Relaxed structures from a DFT study of these cases:
- tetrakis(dimethylamido)hafnium adsorbed on a full inhibitor layer of (dimethylamino)trimethylsilane (bound by SiMe3(NMe2) + H* → SiC3H9* + C2H7N; 2.7 per nm²) on amorphous WO3 with 4.1 OH per nm² (a model of tungsten's native oxide)
- the reaction O-[C3H9Si]* + Hf(NMe2)4 → O-Hf(NMe2)3* + [C3H9Si]NMe2 (Hf(NMe2)4 = tetrakis(dimethylamido)hafnium) at a full inhibitor layer of (dimethylamino)trimethylsilane (bound by SiMe3(NMe2) + H* → SiC3H9* + C2H7N; 2.7 per nm²) on amorphous WO3 with 4.1 OH per nm² (a model of tungsten's native oxide)
- the reaction Hf(NMe2)4 → HfC8H24N4(H2)* (in which the surface's O-H bond parts, with what it took from the surface in brackets; Hf(NMe2)4 = tetrakis(dimethylamido)hafnium) at a full inhibitor layer of (dimethylamino)trimethylsilane (bound by SiMe3(NMe2) + H* → SiC3H9* + C2H7N; 2.7 per nm²) on amorphous WO3 with 4.1 OH per nm² (a model of tungsten's native oxide)
- the reaction O-H* + Hf(NMe2)4 → O-Hf(NMe2)3* + HNMe2 (Hf(NMe2)4 = tetrakis(dimethylamido)hafnium) at a full inhibitor layer of (dimethylamino)trimethylsilane (bound by SiMe3(NMe2) + H* → SiC3H9* + C2H7N; 2.7 per nm²) on amorphous WO3 with 4.1 OH per nm² (a model of tungsten's native oxide)
- tetrakis(dimethylamido)hafnium adsorbed on a full inhibitor layer of (dimethylamino)trimethylsilane (bound by SiMe3(NMe2) + H* → SiC3H9* + C2H7N; 2.7 per nm²), less one molecule per cell, on amorphous WO3 with 4.1 OH per nm² (a model of tungsten's native oxide)
- the reaction Hf(NMe2)4 → HfC8H24N4(H2)* (in which the surface's O-H bond parts, with what it took from the surface in brackets; Hf(NMe2)4 = tetrakis(dimethylamido)hafnium) at a full inhibitor layer of (dimethylamino)trimethylsilane (bound by SiMe3(NMe2) + H* → SiC3H9* + C2H7N; 2.7 per nm²), less one molecule per cell, on amorphous WO3 with 4.1 OH per nm² (a model of tungsten's native oxide)
- the reaction O-H* + Hf(NMe2)4 → O-Hf(NMe2)3* + HNMe2 (Hf(NMe2)4 = tetrakis(dimethylamido)hafnium) at a full inhibitor layer of (dimethylamino)trimethylsilane (bound by SiMe3(NMe2) + H* → SiC3H9* + C2H7N; 2.7 per nm²), less one molecule per cell, on amorphous WO3 with 4.1 OH per nm² (a model of tungsten's native oxide)
- the reaction O-[C3H9Si]* + Hf(NMe2)4 → O-Hf(NMe2)3* + [C3H9Si]NMe2 (Hf(NMe2)4 = tetrakis(dimethylamido)hafnium) at a full inhibitor layer of (dimethylamino)trimethylsilane (bound by SiMe3(NMe2) + H* → SiC3H9* + C2H7N; 2.7 per nm²), less one molecule per cell, on amorphous WO3 with 4.1 OH per nm² (a model of tungsten's native oxide)

They can include metastable forms and reference structures, such as a clean host or a free molecule. Learned potentials proposed many of the starting structures, and made any amorphous part.

A slab (C17H54HfN4O75Si3W24), relaxed in r2SCAN+rVV10 with the first 41 atoms held:
178
Lattice="13 0 0 -6.5 11.2583 0 0 0 32.5" pbc="T T F"
O 9.265 6.312 6
O 4.03 7.802 6.834
O 5.083 1.396 6.901
O 6.802 7.093 6.996
W 8.525 6.497 7.505
O 9.619 2.319 7.848
W 5.19 7.299 7.954
O -4.59 11.031 8.09
O 8.461 4.839 8.161
O -3.351 7.589 8.39
W 5.209 1.922 8.495
O -0.436 8.037 8.541
O 4.078 3.421 8.591
O 6.772 2.964 8.651
O 0 2.267 8.779
O 4.562 5.848 8.786
O 1.914 5.646 9.039
W 8.707 3.062 9.056
O 5.324 8.605 9.173
O 6.236 0.538 9.312
O -2.498 9.727 9.434
O 3.776 1.086 9.534
O 7.17 6.813 9.628
W -1.751 8.041 9.59
W 3.143 4.679 9.686
W -3.952 10.958 9.659
O -5.116 9.355 10.006
O -2.032 6.262 10.066
O 8.383 1.628 10.191
O 9.856 3.882 10.182
O 2.038 3.284 10.321
W 0.402 2.379 10.408
O 1.269 0.734 10.642
W 6.707 8.163 10.662
O -0.513 4.042 10.75
W 7.045 0.512 11.014
O 11.819 1.503 11.228
O 2.555 7.682 11.188
O 1.342 10.29 11.179
O 3.686 5.254 11.291
O -0.996 8.367 11.286
O 5.69 9.855 11.33
W -1.925 4.948 11.424
O 5.349 0.151 11.737
O 5.292 7.302 11.658
O -3.534 10.357 11.812
O 9.223 5.678 11.958
O 7.837 7.832 12.072
W 5.153 11.247 12.255
W 3.583 7.055 12.377
O 7.205 1.619 12.536
O -1.06 6.122 12.468
O 3.225 1.62 12.712
O 3.491 10.996 12.708
O 10.605 3.731 12.761
W 3.916 0.08 12.945
O 0.679 2.856 12.851
W 8.71 6.712 13.291
W -0.745 8.114 13.282
O 0.993 8.789 13.258
O 2.358 6.077 13.524
O 3.621 8.495 13.529
O -2.839 7.681 13.599
O 6.173 11.152 13.717
O -1.448 9.664 13.753
O 7.186 5.906 13.964
O 4.603 5.93 14.143
O 5.274 0.909 14.288
O 6.091 3.495 14.282
W 2.307 9.739 14.336
W 6.771 1.895 14.392
O 8.632 2.768 14.404
O 7.708 8.363 14.437
O 7.908 0.009 14.471
W 0.741 3.28 14.531
O 10.966 1.743 14.575
W 10.149 3.641 14.645
O 9.598 5.36 14.575
O -3.769 10.834 14.591
O 2.654 3.538 14.784
O -0.9 4.044 14.768
O -0.5 7.257 14.8
W 3.137 5.322 15.132
H 0.474 5.883 15.194
O 3.944 10.472 15.329
O 1.098 5.136 15.409
W -4.878 9.709 15.431
O 0.459 1.793 15.474
W 6.207 5.439 15.529
W 11.701 0.478 15.619
O 1.843 8.932 15.762
H -0.239 10.056 16.107
O 4.575 4.597 16.157
O 6.66 10.445 16.17
H -1.952 10.462 16.237
O 6.963 1.827 16.259
O 7.45 4.635 16.413
O 6.155 6.964 16.369
H -1.639 8.141 16.4
O 10.255 3.468 16.519
O 2.906 6.485 16.578
O -4.018 8.96 16.809
C -1.102 10.05 16.773
H -2.256 6.229 16.961
H 0.543 7.874 17.008
O 11.391 0.989 17.228
N -1.4 8.677 17.241
H 0.308 4.644 17.333
H 2.42 0.268 17.418
H 4.462 1.411 17.39
H 4.582 8.9 17.498
H -0.886 10.658 17.644
H 0.113 2.925 17.73
H 9.22 5.735 17.703
H 2.888 9.277 17.742
C -0.189 8.043 17.794
Si 6.857 1.793 17.899
Si -2.06 4.007 17.916
C -2.699 5.786 17.857
H 1.23 10.716 17.914
C -0.208 3.94 17.98
Si 3.306 6.904 18.146
C 3.724 8.707 18.143
H 8.997 0.622 18.175
H 7.582 7.132 18.202
C 5.03 1.618 18.298
H -0.457 7.105 18.267
C 7.961 0.384 18.438
H 5.617 5.927 18.374
H 1.008 0.251 18.497
C 2.103 0.32 18.46
H 8.264 3.771 18.501
H 0.24 8.708 18.541
H 6.708 9.278 18.513
H 4.664 2.568 18.693
H 6.554 4.068 18.749
Hf -3.162 8.713 18.678
H 2.392 1.314 18.816
C 7.34 3.324 18.842
H 4.346 4.765 18.76
C 4.646 5.811 18.844
H -2.411 6.338 18.757
H 1.109 5.963 18.927
H 4.793 0.842 19.029
H 0.089 4.123 19.017
N 7.869 7.597 19.072
H 3.933 9.079 19.15
H 9.74 2.247 19.235
N -3.764 10.544 19.276
C 1.914 6.547 19.363
C 6.809 8.596 19.354
H 7.922 0.2 19.516
C 10.43 3.056 19.45
H 5.861 8.085 19.507
H 1.489 7.458 19.783
H 11.332 2.612 19.877
H 7.437 3.048 19.899
H 8.563 5.774 19.894
H 4.722 6.041 19.912
H 9.971 3.692 20.211
H 2.321 5.963 20.191
C 7.904 6.596 20.161
H -1.301 10.088 20.165
H 6.907 6.19 20.336
N -2.107 8.124 20.349
H 7.071 9.154 20.252
H -0.15 8.86 20.704
C -3.889 10.913 20.679
C -1.196 9.185 20.778
H 3.216 0.543 20.912
H -2.488 6.111 20.855
H -0.785 6.585 20.938
H -4.932 11.164 20.916
C -1.816 6.928 21.112
H 8.266 7.078 21.069
H -3.581 10.1 21.336
H -1.38 9.477 21.821
H -1.916 7.113 22.192

A slab (C17H54HfN4O75Si3W24), relaxed in r2SCAN+rVV10 with the first 41 atoms held:
178
Lattice="13 0 0 -6.5 11.2583 0 0 0 32.5" pbc="T T F"
O 9.265 6.312 6
O 4.03 7.802 6.834
O 5.083 1.396 6.901
O 6.802 7.093 6.996
W 8.525 6.497 7.505
O 9.619 2.319 7.848
W 5.19 7.299 7.954
O -4.59 11.031 8.09
O 8.461 4.839 8.161
O -3.351 7.589 8.39
W 5.209 1.922 8.495
O -0.436 8.037 8.541
O 4.078 3.421 8.591
O 6.772 2.964 8.651
O 0 2.267 8.779
O 4.562 5.848 8.786
O 1.914 5.646 9.039
W 8.707 3.062 9.056
O 5.324 8.605 9.173
O 6.236 0.538 9.312
O -2.498 9.727 9.434
O 3.776 1.086 9.534
O 7.17 6.813 9.628
W -1.751 8.041 9.59
W 3.143 4.679 9.686
W -3.952 10.958 9.659
O -5.116 9.355 10.006
O -2.032 6.262 10.066
O 8.383 1.628 10.191
O 9.856 3.882 10.182
O 2.038 3.284 10.321
W 0.402 2.379 10.408
O 1.269 0.734 10.642
W 6.707 8.163 10.662
O -0.513 4.042 10.75
W 7.045 0.512 11.014
O 11.819 1.503 11.228
O 2.555 7.682 11.188
O 1.342 10.29 11.179
O 3.686 5.254 11.291
O -0.996 8.367 11.286
O 5.657 9.805 11.284
W -1.954 4.915 11.466
O 5.286 7.259 11.626
O 5.367 0.199 11.705
O -3.504 10.42 11.755
O 9.187 5.725 12.062
O 7.722 7.883 12.232
W 5.113 11.224 12.178
O -1.034 6.104 12.44
W 3.589 7.042 12.359
O 3.245 1.762 12.505
O 7.292 1.606 12.555
O 3.455 11.009 12.657
O 0.704 2.846 12.839
O 10.566 3.767 12.813
W 3.876 0.231 12.88
W -0.744 8.168 13.16
W 8.722 6.8 13.4
O -2.733 7.681 13.427
O 0.984 8.649 13.359
O 2.457 6.02 13.53
O 3.627 8.484 13.503
O -1.404 9.711 13.622
O 6.154 11.22 13.604
O 5.276 0.995 14.142
O 6.201 3.512 14.339
O 4.697 6.008 14.335
O 7.269 5.977 14.266
W 6.83 1.866 14.4
W 2.398 9.73 14.406
O -3.74 11.046 14.438
W 0.782 3.297 14.51
O 1.393 11.198 14.473
O 11.019 1.832 14.587
O 8.686 2.784 14.619
O 2.695 3.532 14.731
O -0.851 4.104 14.724
O 9.706 5.429 14.653
W 10.214 3.691 14.811
O -0.597 7.152 14.803
O -4.723 8.278 14.907
H -1.389 6.62 14.981
W 3.208 5.301 15.171
H 0.545 5.866 15.204
O 3.995 10.498 15.168
O 1.15 5.11 15.416
W 11.777 0.499 15.541
O 0.47 1.84 15.492
W -4.63 9.93 15.556
W 6.275 5.246 15.703
O 2.006 8.893 15.833
H -1.006 9.981 15.787
O 6.722 10.52 16.028
H 3.616 1.465 16.115
O 6.744 1.56 16.249
O 4.594 4.467 16.206
O 7.426 4.293 16.561
O 2.89 6.403 16.629
O 10.44 3.627 16.657
H 8.925 6.391 16.85
H -2.954 7.763 16.801
C -0.681 10.18 16.807
O 6.243 6.591 16.887
H 0.357 9.859 16.9
H 4.864 9.535 16.99
O -3.737 9.897 17.002
O 11.304 0.876 17.13
C 4.026 1.492 17.124
H 0.08 7.578 17.059
Si 5.702 0.704 17.26
H -0.426 5.908 17.344
H 4.112 2.543 17.4
C -3.35 6.963 17.434
H -1.287 9.576 17.481
H -2.524 6.285 17.656
C 0.167 6.734 17.741
H 4.354 8.045 17.713
H 3.325 1.002 17.804
H 1.367 3.847 17.824
C 4.767 9.025 17.944
Si 1.926 6.234 18.023
H -0.067 2.351 18.071
H 9.232 1.129 18.182
H 8.213 2.555 18.244
Si 10.561 3.221 18.301
H 3.006 4.01 18.408
H 4.748 5.206 18.394
H -6.292 10.91 18.424
C 2.01 4.434 18.479
H 6.976 4.369 18.524
H 4.035 9.586 18.541
C 9.122 2.107 18.648
N -3.961 7.49 18.644
N 6.03 8.912 18.633
H -0.267 7.037 18.698
C -0.772 2.584 18.865
Hf 7.067 7.194 18.865
H -2.58 9.061 18.865
C 6.192 0.831 19.055
H 2.304 8.347 19.239
C 6.487 10.164 19.195
H 7.141 0.347 19.28
C 5.153 4.807 19.322
N 6.619 4.909 19.318
H 9.527 5.338 19.336
H -0.939 1.653 19.41
H 6.24 1.859 19.413
H 4.828 3.768 19.43
C -2.596 4.702 19.429
H -1.711 5.337 19.367
C 2.543 7.298 19.42
H -0.315 3.302 19.544
H 1.656 4.281 19.501
C -3.046 8.265 19.452
H 5.407 0.321 19.624
H 8.998 1.967 19.725
H 3.604 7.232 19.652
H -5.606 10.008 19.785
H -2.247 7.632 19.867
H 5.723 10.6 19.859
H 4.766 5.376 20.17
H 1.983 6.98 20.306
H -3.574 8.728 20.285
H 10.413 4.262 20.435
C 7.123 4.325 20.574
H 8.204 4.39 20.622
H 6.824 3.277 20.662
N 7.027 7.451 20.922
H 5.182 8.45 21.01
H 8.897 6.551 21.309
H 6.697 4.886 21.402
C 5.959 8.076 21.677
C 8.082 7.052 21.833
H -4.492 7.929 22.348
H 6.332 8.924 22.274
H 5.494 7.373 22.388
H 7.722 6.376 22.625

A slab (C15H47HfN3O75Si3W24), relaxed in r2SCAN+rVV10 with the first 41 atoms held:
168
Lattice="13 0 0 -6.5 11.2583 0 0 0 32.5" pbc="T T F"
O 9.265 6.312 6
O 4.03 7.802 6.834
O 5.083 1.396 6.901
O 6.802 7.093 6.996
W 8.525 6.497 7.505
O 9.619 2.319 7.848
W 5.19 7.299 7.954
O -4.59 11.031 8.09
O 8.461 4.839 8.161
O -3.351 7.589 8.39
W 5.209 1.922 8.495
O -0.436 8.037 8.541
O 4.078 3.421 8.591
O 6.772 2.964 8.651
O 0 2.267 8.779
O 4.562 5.848 8.786
O 1.914 5.646 9.039
W 8.707 3.062 9.056
O 5.324 8.605 9.173
O 6.236 0.538 9.312
O -2.498 9.727 9.434
O 3.776 1.086 9.534
O 7.17 6.813 9.628
W -1.751 8.041 9.59
W 3.143 4.679 9.686
W -3.952 10.958 9.659
O -5.116 9.355 10.006
O -2.032 6.262 10.066
O 8.383 1.628 10.191
O 9.856 3.882 10.182
O 2.038 3.284 10.321
W 0.402 2.379 10.408
O 1.269 0.734 10.642
W 6.707 8.163 10.662
O -0.513 4.042 10.75
W 7.045 0.512 11.014
O 11.819 1.503 11.228
O 2.555 7.682 11.188
O 1.342 10.29 11.179
O 3.686 5.254 11.291
O -0.996 8.367 11.286
O 5.661 9.812 11.305
W -1.948 4.912 11.469
O 5.284 7.277 11.628
O 5.354 0.198 11.703
O -3.508 10.391 11.747
O 9.216 5.726 11.993
O 7.739 7.911 12.226
W 5.101 11.231 12.188
O -1.02 6.093 12.445
W 3.584 7.041 12.366
O 7.261 1.602 12.565
O 3.202 1.699 12.585
O 3.45 11.017 12.7
O 0.671 2.835 12.837
O 10.586 3.735 12.807
W 3.877 0.169 12.892
W -0.722 8.166 13.155
W 8.744 6.784 13.343
O 0.995 8.676 13.327
O -2.718 7.685 13.379
O 2.346 6.058 13.494
O 3.616 8.478 13.528
O 12.611 0 13.63
O -1.379 9.71 13.627
O 7.213 5.897 14.013
O 4.614 5.899 14.103
O 5.268 0.987 14.166
W 6.82 1.839 14.435
O 6.201 3.509 14.444
W 2.402 9.749 14.42
W 0.762 3.242 14.518
O -3.704 10.885 14.452
O 1.417 11.239 14.486
O 8.65 2.78 14.59
O 9.662 5.412 14.571
O 2.66 3.525 14.72
O 10.951 1.781 14.84
W 10.18 3.676 14.802
O -0.884 4.021 14.777
O -0.592 7.161 14.81
H -1.4 6.654 14.989
O -4.651 8.077 14.993
W 3.119 5.327 15.098
H 0.491 5.813 15.269
O 3.984 10.428 15.309
O 1.112 5.061 15.437
O 0.497 1.753 15.458
W 6.174 5.361 15.483
W 11.827 0.404 15.621
W -4.565 9.766 15.585
O 1.855 8.9 15.78
H -1.233 10.028 15.868
O 6.767 10.347 15.952
H 3.661 1.632 16.173
O 4.543 4.61 16.156
O 6.741 1.562 16.286
O 5.995 6.961 16.278
H -3.391 6.416 16.449
O 2.858 6.584 16.412
O 10.249 3.737 16.641
O 7.374 4.87 16.684
H 0.256 9.884 16.792
C -0.779 10.221 16.838
H -2.327 7.728 16.992
O -3.693 9.787 17.043
C 4.028 1.58 17.199
H -0.134 7.176 17.188
Si 5.685 0.743 17.328
O 11.632 0.683 17.286
C -2.877 6.833 17.314
H 9.208 1.124 17.396
H 4.094 2.602 17.579
H 0.08 5.469 17.629
H -2.14 6.089 17.636
H -1.303 9.626 17.588
H -0.125 2.811 17.728
H 3.3 1.03 17.802
C 0.343 6.491 17.89
Si 2.154 6.847 17.948
Hf 7.214 6.85 18.048
H 2.912 9.257 17.976
Si 10.422 3.16 18.231
H 4.979 9.729 18.2
C 9.291 1.693 18.32
H 4.805 7.975 18.276
N -3.817 7.125 18.364
H 1.268 9.03 18.542
H 8.302 2.082 18.56
C -0.75 2.996 18.601
H 6.372 3.935 18.611
C 2.273 8.605 18.564
H 2.898 4.615 18.704
N 6.73 8.685 18.738
C 5.293 8.833 18.748
H -5.961 10.764 18.768
H -0.065 6.71 18.882
C 6.204 0.785 19.118
H 9.597 1.01 19.117
H -0.397 3.898 19.105
C 3.036 5.643 19.05
H 4.11 5.843 19.098
H 7.121 0.224 19.301
H -0.601 2.151 19.279
H -2.731 8.658 19.311
H -4.568 9.794 19.263
C -5.649 9.858 19.308
H 8.805 4.703 19.404
H 6.311 1.779 19.548
C -3.178 7.677 19.533
C 9.803 4.3 19.556
C 6.226 4.352 19.609
N 6.443 5.788 19.618
H 2.623 8.614 19.598
H 5.395 0.282 19.661
H -2.518 5.123 19.76
H 4.901 8.912 19.774
H 5.208 4.099 19.937
H -2.366 7.035 19.899
H 2.632 5.71 20.065
H 6.92 3.841 20.293
H -3.894 7.805 20.347
H 7.045 9.989 20.358
H 9.776 3.672 20.455
C 6.257 6.309 20.959
H 6.412 7.388 20.979
H 5.243 6.096 21.331
H 6.962 5.847 21.667

A slab (C9H30O75Si3W24), relaxed in r2SCAN+rVV10 with the first 41 atoms held:
141
Lattice="13 0 0 -6.5 11.2583 0 0 0 27.5" pbc="T T F"
O 9.265 6.312 6
O 4.03 7.802 6.834
O 5.083 1.396 6.901
O 6.802 7.093 6.995
W 8.525 6.497 7.505
O 9.619 2.319 7.848
W 5.19 7.299 7.954
O -4.59 11.031 8.09
O 8.461 4.839 8.161
O -3.351 7.589 8.39
W 5.209 1.922 8.495
O -0.436 8.037 8.541
O 4.078 3.421 8.591
O 6.772 2.964 8.651
O 0 2.267 8.779
O 4.562 5.848 8.786
O 1.914 5.646 9.039
W 8.707 3.062 9.056
O 5.324 8.605 9.173
O 6.236 0.538 9.312
O -2.498 9.727 9.434
O 3.776 1.086 9.534
O 7.17 6.813 9.628
W -1.751 8.041 9.59
W 3.143 4.679 9.686
W -3.952 10.958 9.659
O -5.116 9.355 10.006
O -2.032 6.262 10.066
O 8.383 1.628 10.191
O 9.856 3.882 10.182
O 2.038 3.284 10.321
W 0.402 2.379 10.407
O 1.269 0.734 10.642
W 6.707 8.163 10.662
O -0.513 4.042 10.75
W 7.045 0.512 11.014
O 11.819 1.503 11.228
O 2.555 7.682 11.188
O 1.342 10.29 11.179
O 3.686 5.254 11.291
O -0.996 8.367 11.286
O 5.692 9.821 11.343
W -1.939 4.933 11.455
O 5.273 7.282 11.628
O 5.361 0.199 11.733
O -3.508 10.387 11.774
O 9.235 5.744 11.988
O 7.737 7.881 12.201
W 5.127 11.241 12.226
O -1.008 6.103 12.44
W 3.585 7.048 12.365
O 7.267 1.632 12.527
O 3.21 1.682 12.63
O 3.472 11.001 12.716
O 10.592 3.756 12.798
W 3.875 0.147 12.932
O 0.627 2.834 12.897
W -0.708 8.169 13.168
W 8.764 6.792 13.351
O -2.713 7.708 13.384
O 1.006 8.674 13.354
O 2.376 6.019 13.492
O 3.606 8.458 13.556
O 12.611 0.02 13.683
O -1.365 9.707 13.656
O 7.243 5.876 14.022
O 4.657 5.865 14.109
O 5.283 0.941 14.214
O 6.116 3.489 14.281
W 6.795 1.878 14.353
W 2.41 9.776 14.443
O 8.619 2.836 14.497
O -3.696 10.9 14.526
O 1.421 11.256 14.463
W 0.716 3.266 14.573
O 9.677 5.462 14.575
O 2.604 3.505 14.745
W 10.159 3.689 14.743
O 10.937 1.819 14.8
O -0.903 4.101 14.805
O -0.596 7.153 14.815
H -1.383 6.597 14.935
O 8.234 8.179 14.865
W 3.106 5.306 15.105
O 3.989 10.473 15.324
W 6.118 5.429 15.437
H 0.517 5.841 15.408
O 0.433 1.8 15.548
O 1.121 5.075 15.564
W -4.631 9.787 15.617
W 11.777 0.486 15.713
O 1.867 8.976 15.835
O 4.496 4.58 16.121
H -0.901 10.179 16.119
O 6.734 10.451 16.092
H 3.784 1.657 16.303
O 6.861 1.759 16.257
O 2.96 6.657 16.318
O 6.112 6.883 16.32
H 7.243 3.468 16.582
O 10.157 3.76 16.58
O 7.2 4.452 16.599
H -1.75 6.708 17.095
O -3.74 9.593 17.053
C -0.567 10.434 17.127
O 11.405 0.88 17.323
C 4.167 1.672 17.326
H 0.442 10.044 17.252
Si 5.899 0.998 17.428
H -3.499 6.593 17.351
H 0.528 7.84 17.647
H 4.788 8.64 17.649
H 4.115 2.7 17.687
H 0.03 4.196 17.693
C -2.523 6.323 17.763
H 3.292 9.576 17.793
H -1.231 9.928 17.832
H 3.512 1.049 17.944
Si 2.875 7.13 17.949
Si -2.411 4.488 18.036
C 3.828 8.704 18.165
C -0.698 3.894 18.448
C 1.076 7.26 18.39
H -0.689 2.805 18.52
H 0.621 6.271 18.462
H 4.724 5.625 18.654
H -2.411 6.855 18.712
H 3.164 4.797 18.756
C 3.672 5.751 18.915
H 7.683 1.027 19.142
C 6.663 1.413 19.07
H 8.362 4.268 19.058
H 6.693 2.49 19.245
H 4.031 8.857 19.229
C 9.367 3.92 19.306
H 9.352 2.831 19.372
H -0.375 4.303 19.409
H 0.956 7.752 19.359
H 6.078 0.963 19.876
H 3.615 5.982 19.983
H 9.63 4.314 20.291

A slab (C17H54HfN4O75Si3W24), relaxed in r2SCAN+rVV10 with the first 41 atoms held:
178
Lattice="13 0 0 -6.5 11.2583 0 0 0 32.5" pbc="T T F"
O 9.265 6.312 6
O 4.03 7.802 6.834
O 5.083 1.396 6.901
O 6.802 7.093 6.996
W 8.525 6.497 7.505
O 9.619 2.319 7.848
W 5.19 7.299 7.954
O -4.59 11.031 8.09
O 8.461 4.839 8.161
O -3.351 7.589 8.39
W 5.209 1.922 8.495
O -0.436 8.037 8.541
O 4.078 3.421 8.591
O 6.772 2.964 8.651
O 0 2.267 8.779
O 4.562 5.848 8.786
O 1.914 5.646 9.039
W 8.707 3.062 9.056
O 5.324 8.605 9.173
O 6.236 0.538 9.312
O -2.498 9.727 9.434
O 3.776 1.086 9.534
O 7.17 6.813 9.628
W -1.751 8.041 9.59
W 3.143 4.679 9.686
W -3.952 10.958 9.659
O -5.116 9.355 10.006
O -2.032 6.262 10.066
O 8.383 1.628 10.191
O 9.856 3.882 10.182
O 2.038 3.284 10.321
W 0.402 2.379 10.408
O 1.269 0.734 10.642
W 6.707 8.163 10.662
O -0.513 4.042 10.75
W 7.045 0.512 11.014
O 11.819 1.503 11.228
O 2.555 7.682 11.188
O 1.342 10.29 11.179
O 3.686 5.254 11.291
O -0.996 8.367 11.286
O 5.675 9.826 11.325
W -1.945 4.905 11.486
O 5.275 7.287 11.642
O 5.366 0.199 11.724
O -3.502 10.39 11.751
O 9.221 5.755 11.993
O 7.738 7.883 12.206
W 5.108 11.238 12.215
W 3.582 7.053 12.367
O 7.285 1.619 12.535
O -1.015 6.116 12.459
O 3.224 1.693 12.615
O 3.455 10.993 12.7
O 10.578 3.782 12.802
W 3.877 0.151 12.912
O 0.608 2.875 12.858
W -0.735 8.14 13.164
W 8.743 6.769 13.359
O 0.982 8.658 13.39
O 2.354 6.053 13.489
O -2.726 7.668 13.461
O 3.594 8.462 13.573
O -1.408 9.679 13.634
O 6.103 11.233 13.677
O 7.213 5.824 13.968
O 4.613 5.867 14.105
O 5.3 0.896 14.192
O 6.081 3.449 14.226
W 6.807 1.858 14.346
O -3.769 10.905 14.449
W 0.678 3.299 14.533
W 2.372 9.747 14.465
O 1.392 11.233 14.488
O 10.945 1.817 14.64
O 8.593 2.785 14.604
O 2.568 3.527 14.721
O 9.612 5.428 14.652
O -0.949 4.1 14.82
O 8.147 8.206 14.846
W 10.131 3.679 14.927
O -0.6 7.156 14.852
H -1.399 6.626 15.002
W 3.059 5.315 15.106
H 0.47 5.916 15.271
O 3.953 10.521 15.315
W 6.087 5.359 15.372
O 0.438 1.798 15.459
O 1.069 5.138 15.453
W 11.754 0.53 15.613
W -4.698 9.823 15.566
H 3.655 1.147 15.923
O 1.886 8.975 15.894
O 4.455 4.543 16.084
O 6.683 10.491 16.101
O 6.757 1.751 16.283
O 6.157 6.798 16.278
O 2.938 6.585 16.425
H 7.058 3.335 16.532
O 7.104 4.329 16.537
H -0.7 10.03 16.544
O 10.235 3.584 16.688
H -3.45 7.367 16.842
H 4.939 8.666 16.754
C 3.945 1.451 16.922
H 8.829 5.76 16.891
H 3.815 2.53 16.994
O -3.761 9.662 16.982
O 11.386 1.122 17.189
H 1.944 3.198 17.26
Si 5.689 1.073 17.401
H -0.984 5.094 17.366
C 9.089 6.623 17.492
C -0.449 10.516 17.492
H 3.283 0.972 17.646
H -0.601 6.785 17.638
C 4.432 8.681 17.713
H 0.604 10.317 17.694
H 3.82 9.579 17.77
H 1.126 0.914 17.907
H 1.152 4.621 17.949
H 8.17 7.061 17.884
Si 3.402 7.164 17.953
H 9.386 0.052 18.091
C 1.405 3.581 18.135
C -1.002 5.888 18.119
H 8.73 1.677 18.196
H 8.385 3.99 18.238
H -1.053 10.05 18.275
N 0.246 2.776 18.418
H 5.364 5.709 18.448
H 1.151 8.122 18.368
H 5.204 8.731 18.487
C 9.104 0.844 18.799
C 0.684 1.432 18.767
H 3.858 4.86 18.818
C 4.355 5.83 18.843
Si -2.692 6.22 18.8
H 5.846 3.057 18.855
H -0.315 5.629 18.927
C 5.855 1.977 19.03
Hf 11.28 2.85 19.004
H 2.131 3.537 18.964
C 1.896 7.588 18.958
H -0.143 0.803 19.112
C 8.455 4.224 19.293
H 8.268 0.462 19.398
H 1.433 6.717 19.42
H -2.385 8.53 19.402
H 7.714 5 19.517
H 1.431 1.462 19.576
H 4.957 1.748 19.613
H 6.718 1.731 19.641
N 9.827 4.666 19.64
N 10.205 1.241 19.658
H 4.472 10.533 19.715
H 2.221 8.255 19.764
H 8.216 3.342 19.887
H 4.435 6.135 19.892
C -2.588 7.64 20.005
C 10.681 0.087 20.393
H 0.755 4.099 20.418
H -3.529 7.823 20.528
H -1.792 7.544 20.745
N -0.976 3.001 20.935
H 11.546 0.341 21.003
C 9.82 4.889 21.108
H 3.399 10.948 21.058
C 0.268 3.661 21.284
H 9.088 5.661 21.366
H -2.197 5.189 21.462
H 9.534 3.968 21.61
H 0.982 2.97 21.761
H 10.465 2.061 22.004
H 0.094 4.471 22.013
C 11.431 2.532 22.175
H -0.911 1.801 22.671
H -1.708 3.353 22.896
